Relaxed structures from a DFT study of SiH3SiH2SiH2 adsorbed on Si-terminated tetragonal MoSi2(112) precovered with 16.9 Si per nm²

They can include metastable forms and reference structures, such as a clean host or a free molecule. Learned potentials proposed many of the starting structures, and made any amorphous part.

A slab (H7Mo24Si84), relaxed in rev-vdW-DF2 with the first 48 atoms held:
115
Lattice="12.8556 0 0 -3.222 9.6417 0 0 0 30" pbc="T T F"
Si 3.178 3.18 6
Si 9.606 3.18 6
Si -0.039 6.394 6
Si 6.389 6.394 6
Si 3.172 9.608 6
Si 9.6 9.608 6
Si 5.609 2.397 6.673
Si 12.036 2.397 6.673
Si 2.392 5.611 6.673
Si 8.82 5.611 6.673
Si -0.825 8.825 6.673
Si 5.603 8.825 6.673
Mo 1.581 1.583 7.321
Mo 8.009 1.583 7.321
Mo 4.793 4.797 7.321
Mo 11.22 4.797 7.321
Mo 1.576 8.011 7.321
Mo 8.004 8.011 7.321
Si 3.982 0.769 7.968
Si 10.41 0.769 7.968
Si 0.765 3.983 7.968
Si 7.193 3.983 7.968
Si 3.977 7.197 7.968
Si 10.404 7.197 7.968
Si 3.196 3.199 8.641
Si 9.624 3.199 8.641
Si -0.02 6.413 8.641
Si 6.407 6.413 8.641
Si 3.191 9.627 8.641
Si 9.619 9.627 8.641
Mo 5.597 2.385 9.289
Mo 12.024 2.385 9.289
Mo 2.38 5.599 9.289
Mo 8.808 5.599 9.289
Mo -0.836 8.813 9.289
Mo 5.591 8.813 9.289
Si 1.57 1.571 9.937
Si 7.997 1.571 9.937
Si 4.781 4.785 9.937
Si 11.209 4.785 9.937
Si 1.564 7.999 9.937
Si 7.992 7.999 9.937
Si 4 0.787 10.609
Si 10.428 0.787 10.609
Si 0.784 4.001 10.609
Si 7.212 4.001 10.609
Si 3.995 7.215 10.609
Si 10.423 7.215 10.609
Mo 3.195 3.197 11.325
Mo 9.599 3.179 11.291
Mo -0.005 6.382 11.316
Mo 6.411 6.421 11.318
Mo 3.162 9.617 11.287
Mo 9.621 9.637 11.275
Si 5.578 2.402 11.886
Si 12.007 2.412 11.892
Si 2.383 5.603 11.885
Si -0.808 8.786 11.896
Si 5.587 8.814 11.92
Si 8.84 5.577 11.984
Si 1.601 1.585 12.486
Si 1.633 7.971 12.538
Si 8.01 8.079 12.472
Si 7.992 1.589 12.601
Si 4.809 4.835 12.596
Si 11.156 4.788 12.724
Mo 10.386 0.842 13.222
Mo 7.126 3.959 13.226
Mo 4.011 7.229 13.226
Mo -2.35 7.263 13.202
Mo 4.046 0.724 13.306
Mo 0.815 3.939 13.317
Si 6.793 6.379 13.82
Si 3.182 9.514 13.793
Si 9.458 9.565 13.81
Si 3.168 3.101 13.893
Si 9.453 3.183 13.86
Si 0.038 6.43 13.871
Si 2.71 5.416 14.493
Si -1.172 9.249 14.482
Si 6.016 2.074 14.577
Si 11.621 2.936 14.585
Si 5.455 9.339 14.672
Si 8.734 7.348 15.021
Si 1.119 1.981 15.144
Si 1.069 8.385 15.158
Si 6.051 4.625 15.484
Si 11.077 0.042 15.606
Si 5.383 6.906 15.636
Si -1.691 6.455 15.653
Si 0.363 4.869 15.832
Si 3.425 1.506 15.878
Si 8.212 3.847 15.921
Si 3.151 7.571 15.996
Si 3.894 3.869 16.17
Si -0.895 8.485 16.691
Si 6.986 1.999 16.79
Si 11.643 3.447 16.939
Si 4.506 9.432 16.879
Si -0.309 1.251 16.985
Si 2.358 5.515 17.015
Si 9.84 5.103 17.087
Si 6.608 8.305 17.084
Si 8.879 7.333 17.457
Si -2.54 9.118 18.353
H 5.489 6.112 18.572
H 4.559 3.006 18.672
Si 5.929 2.408 18.854
H 5.762 1.087 19.543
H 8.547 4.091 19.626
Si 5.937 5.943 19.994
Si 7.153 3.943 20.155
H 6.699 7.163 20.401
H 4.711 5.82 20.841
H 7.236 3.502 21.583

A slab (H7Mo24Si84), relaxed in rev-vdW-DF2 with the first 48 atoms held:
115
Lattice="12.8556 0 0 -3.222 9.6417 0 0 0 30" pbc="T T F"
Si 3.178 3.18 6
Si 9.606 3.18 6
Si -0.039 6.394 6
Si 6.389 6.394 6
Si 3.172 9.608 6
Si 9.6 9.608 6
Si 5.609 2.397 6.673
Si 12.036 2.397 6.673
Si 2.392 5.611 6.673
Si 8.82 5.611 6.673
Si -0.825 8.825 6.673
Si 5.603 8.825 6.673
Mo 1.581 1.583 7.321
Mo 8.009 1.583 7.321
Mo 4.793 4.797 7.321
Mo 11.22 4.797 7.321
Mo 1.576 8.011 7.321
Mo 8.004 8.011 7.321
Si 3.982 0.769 7.968
Si 10.41 0.769 7.968
Si 0.765 3.983 7.968
Si 7.193 3.983 7.968
Si 3.977 7.197 7.968
Si 10.404 7.197 7.968
Si 3.196 3.199 8.641
Si 9.624 3.199 8.641
Si -0.02 6.413 8.641
Si 6.407 6.413 8.641
Si 3.191 9.627 8.641
Si 9.619 9.627 8.641
Mo 5.597 2.385 9.289
Mo 12.024 2.385 9.289
Mo 2.38 5.599 9.289
Mo 8.808 5.599 9.289
Mo -0.836 8.813 9.289
Mo 5.591 8.813 9.289
Si 1.57 1.571 9.937
Si 7.997 1.571 9.937
Si 4.781 4.785 9.937
Si 11.209 4.785 9.937
Si 1.564 7.999 9.937
Si 7.992 7.999 9.937
Si 4 0.787 10.609
Si 10.428 0.787 10.609
Si 0.784 4.001 10.609
Si 7.212 4.001 10.609
Si 3.995 7.215 10.609
Si 10.423 7.215 10.609
Mo 3.194 3.197 11.326
Mo 9.603 3.176 11.291
Mo -0.005 6.381 11.319
Mo 6.409 6.423 11.318
Mo 3.162 9.616 11.286
Mo 9.619 9.636 11.271
Si 5.579 2.403 11.882
Si 12.008 2.41 11.894
Si 2.383 5.603 11.888
Si -0.808 8.784 11.894
Si 5.586 8.814 11.922
Si 8.842 5.578 11.982
Si 1.599 1.585 12.488
Si 1.632 7.972 12.54
Si 8.011 8.078 12.468
Si 7.992 1.589 12.601
Si 4.808 4.837 12.596
Si 11.158 4.787 12.727
Mo 10.386 0.839 13.229
Mo 7.131 3.966 13.206
Mo 4.01 7.231 13.236
Mo -2.353 7.263 13.202
Mo 4.048 0.727 13.306
Mo 0.821 3.938 13.324
Si 6.792 6.383 13.823
Si 3.179 9.519 13.794
Si 9.445 9.559 13.806
Si 3.178 3.102 13.898
Si 9.459 3.182 13.857
Si 0.036 6.429 13.877
Si 2.718 5.411 14.501
Si -1.187 9.279 14.465
Si 6.022 2.086 14.568
Si 11.627 2.934 14.587
Si 5.449 9.342 14.681
Si 8.733 7.347 15.028
Si 1.127 1.996 15.162
Si 1.052 8.39 15.156
Si 6.07 4.623 15.462
Si 11.075 0.028 15.623
Si 5.385 6.902 15.647
Si -1.697 6.449 15.658
Si 0.372 4.87 15.842
Si 3.438 1.5 15.878
Si 8.234 3.85 15.9
Si 3.148 7.574 15.978
Si 3.923 3.866 16.179
Si -0.937 8.5 16.662
Si 6.98 2.029 16.782
Si 11.648 3.448 16.942
Si 4.485 9.448 16.879
Si -0.306 1.251 16.989
Si 2.377 5.513 17.017
Si 9.841 5.098 17.101
Si 6.588 8.306 17.115
Si 8.877 7.332 17.469
Si -2.535 9.121 18.365
H 1.595 8.423 18.476
H 5.841 4.294 18.726
H 2.94 1.932 18.829
Si 6.058 2.809 18.808
Si 4.167 1.682 19.651
H 7.145 2.581 19.822
Si 1.451 9.037 19.83
H 2.764 8.907 20.538
H 0.409 8.29 20.594
H 3.916 2.221 21.028

A slab (H7Mo24Si84), relaxed in rev-vdW-DF2 with the first 48 atoms held:
115
Lattice="12.8556 0 0 -3.222 9.6417 0 0 0 30" pbc="T T F"
Si 3.178 3.18 6
Si 9.606 3.18 6
Si -0.039 6.394 6
Si 6.389 6.394 6
Si 3.172 9.608 6
Si 9.6 9.608 6
Si 5.609 2.397 6.673
Si 12.036 2.397 6.673
Si 2.392 5.611 6.673
Si 8.82 5.611 6.673
Si -0.825 8.825 6.673
Si 5.603 8.825 6.673
Mo 1.581 1.583 7.321
Mo 8.009 1.583 7.321
Mo 4.793 4.797 7.321
Mo 11.22 4.797 7.321
Mo 1.576 8.011 7.321
Mo 8.004 8.011 7.321
Si 3.982 0.769 7.968
Si 10.41 0.769 7.968
Si 0.765 3.983 7.968
Si 7.193 3.983 7.968
Si 3.977 7.197 7.968
Si 10.404 7.197 7.968
Si 3.196 3.199 8.641
Si 9.624 3.199 8.641
Si -0.02 6.413 8.641
Si 6.407 6.413 8.641
Si 3.191 9.627 8.641
Si 9.619 9.627 8.641
Mo 5.597 2.385 9.289
Mo 12.024 2.385 9.289
Mo 2.38 5.599 9.289
Mo 8.808 5.599 9.289
Mo -0.836 8.813 9.289
Mo 5.591 8.813 9.289
Si 1.57 1.571 9.937
Si 7.997 1.571 9.937
Si 4.781 4.785 9.937
Si 11.209 4.785 9.937
Si 1.564 7.999 9.937
Si 7.992 7.999 9.937
Si 4 0.787 10.609
Si 10.428 0.787 10.609
Si 0.784 4.001 10.609
Si 7.212 4.001 10.609
Si 3.995 7.215 10.609
Si 10.423 7.215 10.609
Mo 3.194 3.196 11.326
Mo 9.601 3.178 11.291
Mo -0.005 6.382 11.317
Mo 6.411 6.421 11.316
Mo 3.162 9.616 11.286
Mo 9.62 9.637 11.276
Si 5.579 2.402 11.884
Si 12.006 2.411 11.893
Si 2.382 5.602 11.887
Si -0.809 8.786 11.895
Si 5.587 8.814 11.921
Si 8.84 5.578 11.982
Si 1.601 1.585 12.487
Si 1.633 7.971 12.536
Si 8.01 8.079 12.471
Si 7.992 1.59 12.6
Si 4.807 4.835 12.595
Si 11.155 4.787 12.728
Mo 10.384 0.84 13.227
Mo 7.127 3.963 13.215
Mo 4.012 7.228 13.227
Mo -2.351 7.264 13.203
Mo 4.048 0.725 13.305
Mo 0.818 3.939 13.321
Si 6.787 6.382 13.816
Si 3.18 9.515 13.791
Si 9.455 9.563 13.813
Si 3.172 3.101 13.903
Si 9.452 3.181 13.862
Si 0.038 6.429 13.872
Si 2.714 5.415 14.498
Si -1.173 9.256 14.477
Si 6.025 2.078 14.578
Si 11.622 2.937 14.586
Si 5.447 9.343 14.679
Si 8.731 7.345 15.02
Si 1.116 1.987 15.145
Si 1.068 8.385 15.152
Si 6.054 4.624 15.465
Si 11.073 0.036 15.615
Si 5.38 6.906 15.638
Si -1.69 6.461 15.657
Si 0.363 4.87 15.835
Si 3.417 1.501 15.879
Si 8.218 3.858 15.913
Si 3.149 7.573 15.999
Si 3.908 3.865 16.188
Si -0.894 8.496 16.688
Si 6.991 2.018 16.793
Si 11.641 3.45 16.941
Si 4.493 9.442 16.885
Si -0.311 1.255 16.984
Si 2.36 5.516 17.016
Si 9.839 5.108 17.09
Si 6.596 8.304 17.098
Si 8.875 7.338 17.454
H 5.824 5.664 18.214
Si -2.539 9.121 18.35
Si 5.921 2.511 18.841
H 4.554 1.896 18.853
Si 5.892 4.79 19.433
H 6.731 1.801 19.889
H 8.978 4.394 20.108
H 4.69 5.103 20.271
H 8.256 6.66 20.595
Si 7.857 5.22 20.651
H 7.631 4.83 22.076

A slab (H7Mo24Si84), relaxed in rev-vdW-DF2 with the first 48 atoms held:
115
Lattice="12.8556 0 0 -3.222 9.6417 0 0 0 30" pbc="T T F"
Si 3.178 3.18 6
Si 9.606 3.18 6
Si -0.039 6.394 6
Si 6.389 6.394 6
Si 3.172 9.608 6
Si 9.6 9.608 6
Si 5.609 2.397 6.673
Si 12.036 2.397 6.673
Si 2.392 5.611 6.673
Si 8.82 5.611 6.673
Si -0.825 8.825 6.673
Si 5.603 8.825 6.673
Mo 1.581 1.583 7.321
Mo 8.009 1.583 7.321
Mo 4.793 4.797 7.321
Mo 11.22 4.797 7.321
Mo 1.576 8.011 7.321
Mo 8.004 8.011 7.321
Si 3.982 0.769 7.968
Si 10.41 0.769 7.968
Si 0.765 3.983 7.968
Si 7.193 3.983 7.968
Si 3.977 7.197 7.968
Si 10.404 7.197 7.968
Si 3.196 3.199 8.641
Si 9.624 3.199 8.641
Si -0.02 6.413 8.641
Si 6.407 6.413 8.641
Si 3.191 9.627 8.641
Si 9.619 9.627 8.641
Mo 5.597 2.385 9.289
Mo 12.024 2.385 9.289
Mo 2.38 5.599 9.289
Mo 8.808 5.599 9.289
Mo -0.836 8.813 9.289
Mo 5.591 8.813 9.289
Si 1.57 1.571 9.937
Si 7.997 1.571 9.937
Si 4.781 4.785 9.937
Si 11.209 4.785 9.937
Si 1.564 7.999 9.937
Si 7.992 7.999 9.937
Si 4 0.787 10.609
Si 10.428 0.787 10.609
Si 0.784 4.001 10.609
Si 7.212 4.001 10.609
Si 3.995 7.215 10.609
Si 10.423 7.215 10.609
Mo 3.194 3.196 11.326
Mo 9.602 3.177 11.29
Mo -0.005 6.382 11.318
Mo 6.41 6.422 11.315
Mo 3.161 9.618 11.286
Mo 9.62 9.636 11.275
Si 5.578 2.403 11.883
Si 12.008 2.409 11.894
Si 2.383 5.602 11.887
Si -0.809 8.786 11.898
Si 5.587 8.814 11.921
Si 8.841 5.578 11.981
Si 1.601 1.585 12.491
Si 1.631 7.973 12.539
Si 8.01 8.078 12.469
Si 7.992 1.59 12.6
Si 4.806 4.835 12.595
Si 11.159 4.787 12.726
Mo 10.385 0.837 13.227
Mo 7.129 3.965 13.207
Mo 4.011 7.23 13.225
Mo -2.352 7.261 13.205
Mo 4.047 0.729 13.313
Mo 0.82 3.937 13.325
Si 6.781 6.382 13.817
Si 3.179 9.518 13.792
Si 9.45 9.559 13.811
Si 3.176 3.105 13.904
Si 9.459 3.183 13.85
Si 0.038 6.428 13.875
Si 2.712 5.421 14.496
Si -1.182 9.263 14.48
Si 6.023 2.086 14.573
Si 11.623 2.932 14.587
Si 5.444 9.343 14.685
Si 8.728 7.342 15.021
Si 1.12 1.991 15.164
Si 1.059 8.393 15.157
Si 6.064 4.622 15.464
Si 11.069 0.023 15.616
Si 5.375 6.903 15.639
Si -1.689 6.452 15.66
Si 0.368 4.864 15.841
Si 3.425 1.51 15.893
Si 8.236 3.862 15.888
Si 3.145 7.581 15.985
Si 3.912 3.879 16.185
Si -0.906 8.488 16.685
Si 7.012 2.03 16.773
Si 11.644 3.442 16.942
Si 4.484 9.442 16.893
Si -0.322 1.241 16.987
Si 2.365 5.528 17.011
Si 9.843 5.099 17.095
Si 6.585 8.299 17.105
Si 8.866 7.322 17.459
Si -2.551 9.105 18.346
H 1.816 2.632 18.433
Si 6.145 2.736 18.841
H 5.678 4.163 18.759
H 4.347 0.084 18.944
Si 4.453 1.353 19.731
Si 2.427 2.54 19.799
H 7.331 2.72 19.766
H 2.713 3.933 20.265
H 1.437 1.913 20.723
H 4.838 0.999 21.135

A slab (H7Mo24Si84), relaxed in rev-vdW-DF2 with the first 48 atoms held:
115
Lattice="12.8556 0 0 -3.222 9.6417 0 0 0 30" pbc="T T F"
Si 3.178 3.18 6
Si 9.606 3.18 6
Si -0.039 6.394 6
Si 6.389 6.394 6
Si 3.172 9.608 6
Si 9.6 9.608 6
Si 5.609 2.397 6.673
Si 12.036 2.397 6.673
Si 2.392 5.611 6.673
Si 8.82 5.611 6.673
Si -0.825 8.825 6.673
Si 5.603 8.825 6.673
Mo 1.581 1.583 7.321
Mo 8.009 1.583 7.321
Mo 4.793 4.797 7.321
Mo 11.22 4.797 7.321
Mo 1.576 8.011 7.321
Mo 8.004 8.011 7.321
Si 3.982 0.769 7.968
Si 10.41 0.769 7.968
Si 0.765 3.983 7.968
Si 7.193 3.983 7.968
Si 3.977 7.197 7.968
Si 10.404 7.197 7.968
Si 3.196 3.199 8.641
Si 9.624 3.199 8.641
Si -0.02 6.413 8.641
Si 6.407 6.413 8.641
Si 3.191 9.627 8.641
Si 9.619 9.627 8.641
Mo 5.597 2.385 9.289
Mo 12.024 2.385 9.289
Mo 2.38 5.599 9.289
Mo 8.808 5.599 9.289
Mo -0.836 8.813 9.289
Mo 5.591 8.813 9.289
Si 1.57 1.571 9.937
Si 7.997 1.571 9.937
Si 4.781 4.785 9.937
Si 11.209 4.785 9.937
Si 1.564 7.999 9.937
Si 7.992 7.999 9.937
Si 4 0.787 10.609
Si 10.428 0.787 10.609
Si 0.784 4.001 10.609
Si 7.212 4.001 10.609
Si 3.995 7.215 10.609
Si 10.423 7.215 10.609
Mo 3.194 3.197 11.325
Mo 9.601 3.176 11.291
Mo -0.005 6.382 11.318
Mo 6.41 6.423 11.317
Mo 3.162 9.616 11.287
Mo 9.62 9.636 11.274
Si 5.578 2.403 11.884
Si 12.008 2.41 11.893
Si 2.383 5.603 11.887
Si -0.808 8.785 11.896
Si 5.587 8.814 11.92
Si 8.841 5.578 11.982
Si 1.601 1.585 12.488
Si 1.632 7.972 12.539
Si 8.011 8.077 12.47
Si 7.992 1.589 12.603
Si 4.808 4.836 12.595
Si 11.158 4.786 12.726
Mo 10.388 0.838 13.227
Mo 7.128 3.965 13.209
Mo 4.012 7.231 13.232
Mo -2.351 7.261 13.203
Mo 4.047 0.725 13.306
Mo 0.819 3.938 13.319
Si 6.789 6.381 13.822
Si 3.179 9.517 13.795
Si 9.451 9.559 13.81
Si 3.174 3.101 13.898
Si 9.46 3.183 13.855
Si 0.037 6.429 13.875
Si 2.717 5.411 14.497
Si -1.179 9.261 14.476
Si 6.023 2.083 14.57
Si 11.627 2.93 14.585
Si 5.452 9.331 14.671
Si 8.733 7.342 15.025
Si 1.125 1.985 15.151
Si 1.06 8.39 15.161
Si 6.066 4.62 15.474
Si 11.073 0.025 15.62
Si 5.386 6.9 15.648
Si -1.692 6.451 15.658
Si 0.368 4.866 15.835
Si 3.432 1.507 15.883
Si 8.239 3.857 15.895
Si 3.15 7.569 15.977
Si 3.911 3.868 16.181
Si -0.912 8.49 16.68
Si 7.006 2.026 16.778
Si 11.647 3.443 16.939
Si 4.494 9.444 16.867
Si -0.307 1.247 16.985
Si 2.366 5.514 17.012
Si 9.844 5.1 17.099
Si 6.592 8.302 17.116
Si 8.88 7.333 17.465
Si -2.532 9.12 18.36
H 1.625 8.851 18.721
H 4.604 2.744 18.818
Si 6.106 2.714 18.842
H 6.585 4.105 19.145
H 3.458 7.602 19.712
Si 2.486 8.715 19.938
H 8.312 0.926 20.225
Si 6.832 1.101 20.385
H 1.606 8.36 21.094
H 6.568 1.53 21.795
